Relaxed structures from a DFT study of gaseous SiH(vinyl); name: hydrido(vinyl)silicon

They can include metastable forms and fragments. An ion may have rearranged or come apart. Learned potentials proposed many of the starting structures.

The neutral form of SiH(vinyl) (2 C, 4 H and 1 Si atoms, singlet), relaxed in ωB97X-D3(BJ):
7
pbc="F F F"
Si -1.362 -0.353 -1.054
H -0.863 -1.311 -2.129
C 0.264 0.612 0.939
C 0.261 -0.184 -0.139
H 1.15 0.786 1.546
H -0.641 1.128 1.253
H 1.19 -0.678 -0.415

The cation of SiH(vinyl) (2 C, 4 H and 1 Si atoms, charge +1, doublet), relaxed in ωB97X-D3(BJ):
7
pbc="F F F"
Si -1.222 -0.396 -1.03
H -1.275 -1.282 -2.225
C 0.323 0.627 0.964
C 0.303 -0.18 -0.114
H 1.233 0.776 1.539
H -0.558 1.162 1.308
H 1.197 -0.707 -0.443

The anion of SiH(vinyl) (2 C, 4 H and 1 Si atoms, charge -1, doublet), relaxed in ωB97X-D3(BJ):
7
pbc="F F F"
Si -0.013 -1.958 -0.287
H -1.425 -1.509 -0.734
C -0.064 0.957 0.116
C 0.582 -0.23 0.177
H 0.399 1.898 0.418
H -1.089 1.014 -0.245
H 1.61 -0.172 0.555
